Relaxed structures from a DFT study of the gas-phase addition MoO2I2 + HI → MoO(OH)I3

They can include metastable forms and fragments. Learned potentials proposed many of the starting structures.

A free molecule (1 H, 3 I, 1 Mo and 2 O atoms, singlet), relaxed in ωB97X-D3(BJ):
7
pbc="F F F"
Mo -0.248 0.206 0.24
I -0.235 -2.126 -1.128
I 0.381 2.69 -0.126
I -2.41 0.535 -1.221
O 1.467 -0.391 0.556
H 2.021 -0.947 -0.012
O -0.976 0.034 1.693
